Relaxed crystal structures

GdCuO3 (R-3c), relaxed in r2SCAN+U:
{"group": "R-3c", "cell": {"a": 5.449, "c": 12.687}, "sites": [["Gd", "6a", 0, 0, 0.25], ["Cu", "6b", 0, 0, 0], ["O", "18e", 0.4179, 0, 0.25]]}
